Relaxed point defects in AgInS2 (Pna21)

Each is one defect in a periodic cell, named by the atoms that it adds and removes. Nearby atoms may have rearranged, and its site needn't be the most stable one. Unless it was free, the lattice is the bulk crystal's, which may come from another functional.

One interstitial Fe atom (Ag12FeIn12S24, charge -2, atomic moments summing to 3.7 μB), relaxed in r2SCAN:
49
Lattice="-7.0493 0 6.7441 0 -8.2986 6.7441 7.0493 8.2986 6.7441" pbc="T T T"
S 0.392 1.077 2.564
Ag -0.725 -1.204 3.164
In 2.354 1.268 4.059
S -3.945 0.951 5.58
S -0.596 -1.231 5.67
S -0.343 -5.224 5.811
S 2.912 5.249 5.778
Ag 0.354 0.947 6.438
S 2.851 1.37 6.474
In 0.595 -3.098 6.676
Ag 4.428 3.402 6.669
In -2.866 -0.936 7.063
S -0.238 0.855 8.904
S -3.017 -5.177 9.088
S -6.281 -3.104 9.13
S 3.996 -0.859 9.092
Fe -2.428 0.808 9.098
S 3.967 7.242 9.061
S 0.361 -3.133 9.167
S 4.475 3.31 9.214
S 0.372 5.073 9.154
S -3.219 2.907 9.619
In -4.099 -7.268 9.911
Ag 2.826 -2.956 9.935
In -0.756 -5.148 10.049
In 3.105 1.298 9.982
Ag 2.807 5.148 10.03
In 0.751 2.789 10.163
Ag -0.606 -1.164 10.345
Ag -4.066 -3.327 10.452
S -3.329 -0.853 10.578
S -0.324 3.113 12.428
S -0.682 -5.071 12.518
S 3.291 0.999 12.514
S 3.055 5.341 12.546
S -0.463 7.172 12.652
S -0.474 -0.983 12.856
S -4.031 -3.21 13.007
In -2.995 -0.89 13.22
Ag 4.232 3.258 13.245
In 0.586 -3.135 13.445
In 4.206 -1.096 13.351
Ag 0.929 1.123 13.427
In 0.769 5.113 13.382
Ag -6.173 -7.309 13.524
Ag -3.191 -5.524 13.863
S 0.583 1.022 15.965
Ag -0.747 -1.095 16.842
In -0.304 3.172 16.814

One interstitial Fe atom (Ag12FeIn12S24, charge -4, atomic moments summing to 3.6 μB), loosely relaxed in r2SCAN:
49
Lattice="-7.0493 0 6.7441 0 -8.2986 6.7441 7.0493 8.2986 6.7441" pbc="T T T"
S 0.531 1.007 2.388
Ag -0.569 -1.136 3.152
In 2.451 2.135 4.235
S -3.996 0.965 5.594
S -0.671 -1.232 5.684
S -0.41 -5.178 5.793
S 2.93 5.277 5.79
Ag 0.313 0.967 6.519
In 0.575 -3.072 6.685
Ag 4.333 3.329 6.726
S 2.791 1.309 6.993
In -2.917 -0.906 7.151
S -0.185 0.361 8.998
S 4.063 7.356 9.035
S -2.995 -5.119 9.132
S -6.219 -3.131 9.146
S 0.586 5.171 9.124
S 0.436 -3.235 9.191
S 3.919 -0.982 9.239
Fe -2.354 0.763 9.257
S 4.425 3.38 9.3
S -2.328 3.065 9.374
In 2.837 1.34 9.693
In -4.086 -7.221 9.92
In -0.649 -5.341 9.903
Ag 3.054 -3.329 9.889
In 0.325 2.737 10.022
Ag 2.92 5.299 10.113
Ag -1.165 -1.672 10.311
Ag -3.809 -3.082 10.376
S -3.497 -0.599 10.768
S -0.612 -5.081 12.41
S 3.177 1.033 12.376
S -0.402 3.102 12.492
S 3.007 5.35 12.618
S -0.522 7.127 12.566
S -0.577 -1.04 12.815
S -4.062 -3.232 13.011
In 4.15 -0.99 13.301
Ag 4.139 3.193 13.263
Ag -6.316 -7.326 13.384
In 0.589 -3.119 13.414
In -3.083 -0.888 13.376
Ag 0.855 1.041 13.376
In 0.702 5.108 13.396
Ag -2.881 -5.587 13.732
S 0.592 1.042 15.958
Ag -0.754 -1.134 16.725
In -0.344 3.188 16.803

One interstitial Fe atom (Ag12FeIn12S24, charge -3, atomic moments summing to 4.4 μB), loosely relaxed in r2SCAN:
49
Lattice="-7.0493 0 6.7441 0 -8.2986 6.7441 7.0493 8.2986 6.7441" pbc="T T T"
S 0.518 1.034 2.411
Ag -0.608 -1.119 3.11
In 2.413 2.066 4.222
S -4.022 1.025 5.598
S -0.641 -1.225 5.653
S -0.422 -5.179 5.804
S 2.945 5.255 5.846
Ag 0.472 0.919 6.412
In 0.57 -3.081 6.681
Ag 4.325 3.285 6.753
In -2.868 -0.831 7.024
S 2.898 1.194 7.01
S -0.17 0.369 8.891
S 4.026 7.374 9.043
S -3.021 -5.105 9.126
S 0.577 5.169 9.141
S 0.458 -3.238 9.178
S -6.261 -3.131 9.155
Fe -2.302 0.739 9.214
S -2.339 3.012 9.311
S 4.365 3.356 9.336
S 3.9 -1.08 9.389
In 2.838 1.275 9.737
In -4.119 -7.202 9.915
In -0.688 -5.316 9.904
Ag 3.001 -3.446 9.996
In 0.343 2.751 10.014
Ag 2.917 5.316 10.144
Ag -3.824 -2.991 10.274
Ag -1.053 -1.6 10.323
S -3.44 -0.508 10.66
S -0.58 -5.125 12.426
S 3.144 1.033 12.386
S -0.403 3.125 12.474
S -0.54 7.149 12.591
S 3.006 5.394 12.664
S -0.597 -1.068 12.819
S -4.064 -3.179 12.899
In 4.134 -0.983 13.311
Ag 4.133 3.209 13.252
Ag -6.342 -7.331 13.402
In 0.598 -3.151 13.428
Ag 0.82 1.065 13.401
In 0.684 5.133 13.409
In -3.012 -0.993 13.578
Ag -2.909 -5.469 13.66
S 0.558 1.052 15.968
Ag -0.727 -1.129 16.762
In -0.391 3.19 16.811

One interstitial Fe atom (Ag12FeIn12S24, charge -1, atomic moments summing to 2.9 μB), relaxed in r2SCAN:
49
Lattice="-7.0493 0 6.7441 0 -8.2986 6.7441 7.0493 8.2986 6.7441" pbc="T T T"
S 0.404 1.108 2.545
Ag -0.821 -1.094 3.271
S -4.058 0.979 5.59
S -0.471 -5.188 5.806
S -0.531 -1.132 5.754
S -0.484 3.201 5.779
S 2.974 5.199 5.79
S 2.833 1.161 6.243
In 0.576 -3.11 6.661
Ag 0.263 0.982 6.841
Ag 4.279 3.203 6.751
In -2.832 -0.804 7.035
S 4.086 -1.058 8.983
S 3.921 7.3 9.027
S -2.98 -5.18 9.113
S -6.511 -3.101 9.191
S 0.462 -3.123 9.164
Fe -2.482 0.69 9.182
S 0.642 5.184 9.195
S -2.777 2.953 9.342
S 4.174 3.149 9.304
S 0.669 1.095 9.358
In -4.14 -7.22 9.921
In 3.109 0.983 9.91
Ag 2.877 -3.068 9.984
In -0.708 -5.104 10.053
In 6.531 3.136 10.073
In -0.426 3.187 10.129
Ag -0.463 -1 10.228
Ag 2.987 5.229 10.263
Ag -4.278 -3.406 10.38
S -3.02 -1.127 10.428
In -4.561 1.036 10.576
S 3.162 1.013 12.403
S -0.404 3.207 12.593
S -0.534 7.256 12.607
S 3.029 5.409 12.745
S -0.428 -1.006 12.825
S -4.074 -3.308 12.924
In -2.955 -1.044 13.103
In 4.144 -1.056 13.314
Ag 4.133 3.225 13.283
Ag 0.844 1.135 13.407
Ag -6.288 -7.246 13.503
In 0.656 -3.102 13.454
In 0.694 5.263 13.451
Ag -2.816 -5.537 13.567
S 0.543 1.093 15.934
Ag -0.652 -1.054 16.79

One interstitial Fe atom (Ag12FeIn12S24, charge +1, atomic moments summing to 2.9 μB), loosely relaxed in r2SCAN:
49
Lattice="-7.0493 0 6.7441 0 -8.2986 6.7441 7.0493 8.2986 6.7441" pbc="T T T"
S 0.58 0.992 2.607
Ag -0.717 -0.989 3.586
S -0.537 -5.086 5.836
S -4.157 1.021 5.797
S 3.083 1.019 5.834
S -0.602 3.203 5.847
S 2.888 5.215 6.02
S -0.723 -0.881 6.194
In -3.216 -1.095 6.611
In 0.475 -3.013 6.69
Ag 0.831 1.379 6.797
Ag 4.109 3.111 6.85
Fe -1.25 0.262 8.375
S -2.445 2.284 8.914
S -3.018 -1.142 9.143
S 0.553 -3.301 9.156
S 4.112 -1.069 9.216
S 0.443 5.219 9.248
S -2.912 -5.279 9.294
S -6.609 -3.051 9.274
S 3.996 7.259 9.289
S 0.729 1.102 9.357
S 4.129 3.095 9.358
In -4.155 -7.275 10.073
In -0.582 -5.271 10.128
Ag -4.204 -3.262 10.06
In -4.129 0.888 10.12
In 3.099 0.987 10.121
In 6.491 3.149 10.106
Ag 2.817 5.146 10.131
In -0.479 3.144 10.183
Ag -0.487 -1.361 10.341
Ag 2.561 -2.614 10.38
S -4.232 -2.994 12.606
S 3.026 0.977 12.596
S -0.587 3.183 12.638
S 2.802 5.108 12.672
S -0.644 7.29 12.748
S -0.602 -1.024 12.769
Ag -3.104 -5.048 13.391
In 0.519 -3.099 13.524
In -2.978 -1.055 13.482
Ag 0.649 1.125 13.457
Ag 4.15 3.08 13.509
In 0.471 5.229 13.534
Ag -6.504 -7.173 13.566
In 4.068 -1.039 13.559
S 0.563 1.114 16.006
Ag -0.575 -0.952 16.981

One interstitial Fe atom (Ag12FeIn12S24, charge +3, atomic moments summing to 4.6 μB), loosely relaxed in r2SCAN:
49
Lattice="-7.0493 0 6.7441 0 -8.2986 6.7441 7.0493 8.2986 6.7441" pbc="T T T"
S 0.597 0.996 2.584
Ag -0.714 -0.964 3.513
S -0.542 -5.067 5.847
S -4.159 1.023 5.836
S 3.127 1.045 5.823
S -0.549 3.161 5.869
S 2.901 5.212 6.028
S -0.754 -0.812 6.248
In -3.294 -1.146 6.537
In 0.488 -3.028 6.728
Ag 0.871 1.299 6.797
Ag 4.138 3.149 6.854
Fe -1.312 0.449 8.269
S -2.499 2.377 8.87
S -2.914 -1.083 9.135
S 0.51 -3.248 9.19
S 4.088 -1.097 9.209
S -2.903 -5.273 9.32
S -6.602 -3.051 9.28
S 0.453 5.183 9.262
S 3.984 7.262 9.315
S 0.682 0.986 9.387
S 4.109 3.098 9.36
Ag -4.205 -3.25 10.032
In -4.166 -7.269 10.086
In -0.573 -5.27 10.134
In -4.154 0.909 10.134
In 6.491 3.142 10.117
In 3.211 0.97 10.168
In -0.469 3.145 10.196
Ag 2.821 5.152 10.164
Ag -0.494 -1.246 10.299
Ag 2.549 -2.623 10.405
S -4.251 -2.95 12.579
S 3.003 0.972 12.61
S -0.571 3.114 12.627
S 2.784 5.039 12.71
S -0.647 7.271 12.737
S -0.591 -1.043 12.756
Ag -3.057 -5.021 13.231
Ag -6.543 -7.195 13.525
In 0.545 -3.104 13.535
In -2.953 -1.053 13.482
Ag 0.647 1.076 13.524
Ag 4.176 3.024 13.539
In 0.427 5.203 13.533
In 4.074 -1.042 13.577
S 0.542 1.086 16.049
Ag -0.605 -0.997 16.964
